Relaxed surfaces of HgS (P63mc)

Miller indices refer to the conventional cell with roughly a = 4.2 Å, c = 6.8 Å. A slab's termination, or an adsorbate's site, needn't be the most stable one. Unless it was free, the lattice is the bulk crystal's, which may come from another functional.

A (11-20) slab (14 Hg and 14 S atoms), relaxed in PBEsol:
28
Lattice="6.7774 0 0 0 7.2012 0 0 0 26.6129" pbc="T T F"
S 2.434 1.588 7.055
S 5.822 5.613 7.055
Hg 0.604 0.151 7.251
Hg 3.992 7.05 7.251
S 5.818 2.213 9.019
S 2.43 4.988 9.019
Hg 3.376 2.722 9.41
Hg 6.764 4.479 9.41
Hg 6.613 1.17 11.178
S 2.41 1.259 11.233
S 5.799 5.943 11.233
Hg 3.225 6.031 11.178
S 5.82 2.336 13.306
Hg 3.263 2.456 13.306
Hg 6.651 4.745 13.306
S 2.432 4.865 13.306
Hg 6.613 1.17 15.435
S 2.41 1.259 15.38
S 5.799 5.943 15.38
Hg 3.225 6.031 15.435
Hg 3.376 2.722 17.203
Hg 6.764 4.479 17.203
S 5.818 2.213 17.594
S 2.43 4.988 17.594
Hg 0.604 0.151 19.362
Hg 3.992 7.05 19.362
S 2.434 1.588 19.558
S 5.822 5.613 19.558

A (10-10) slab (8 Hg and 8 S atoms), relaxed in PBEsol:
16
Lattice="4.1576 0 0 0 6.7774 0 0 0 26.142" pbc="T T F"
S 2.079 2.591 6.864
Hg 2.079 0.327 7.707
Hg 0 3.261 8.088
S 0 5.864 8.347
S 0 2.522 10.585
Hg 0 6.754 10.787
Hg 2.079 3.343 11.771
S 2.079 5.896 11.944
S 2.079 2.508 14.198
Hg 2.079 6.732 14.371
Hg 0 3.365 15.355
S 0 5.911 15.557
S 0 2.475 17.795
Hg 0 6.649 18.054
Hg 2.079 3.716 18.435
S 2.079 5.98 19.278

A (10-12) slab (24 Hg and 24 S atoms), relaxed in PBEsol with the first 20 atoms held:
48
Lattice="8.3152 0 0 0 9.8889 0 0 0 28.9461" pbc="T T F"
S 2.079 9.592 11.397
S 6.236 9.592 11.397
Hg 0 5.22 12.005
Hg 4.158 5.22 12.005
S 0 2.9 13.042
S 4.158 2.9 13.042
Hg 2.079 8.416 13.65
Hg 6.236 8.416 13.65
S 0 6.97 13.865
S 4.158 6.97 13.865
Hg 2.079 2.598 14.473
Hg 6.236 2.598 14.473
S 2.079 0.278 15.51
S 6.236 0.278 15.51
Hg 0 5.794 16.118
Hg 4.158 5.794 16.118
S 2.079 4.348 16.333
S 6.236 4.348 16.333
Hg 0 9.865 16.941
Hg 4.158 9.865 16.941
S 4.158 8.499 7.906
S 0 7.952 7.994
Hg 0 0.36 8.284
S 4.158 2.007 8.73
S 0 2.587 8.996
Hg 2.263 7.884 9.202
Hg 6.053 7.884 9.202
Hg 2.436 3.564 9.352
Hg 5.879 3.564 9.352
S 2.065 5.625 10.569
S 6.251 5.625 10.569
Hg 4.158 1.079 11.208
Hg 0 1.075 11.351
S 0 7.538 18.005
S 4.158 7.541 17.972
Hg 2.202 3.264 18.643
Hg 6.114 3.264 18.643
S 0 1.879 18.686
S 4.158 1.676 18.837
Hg 2.12 7.269 19.492
Hg 6.195 7.269 19.492
Hg 0 0.211 20.482
S 2.317 4.922 20.569
S 5.999 4.922 20.569
Hg 0 4.901 20.703
Hg 4.158 9.859 20.763
S 1.991 8.959 21.398
S 6.324 8.959 21.398
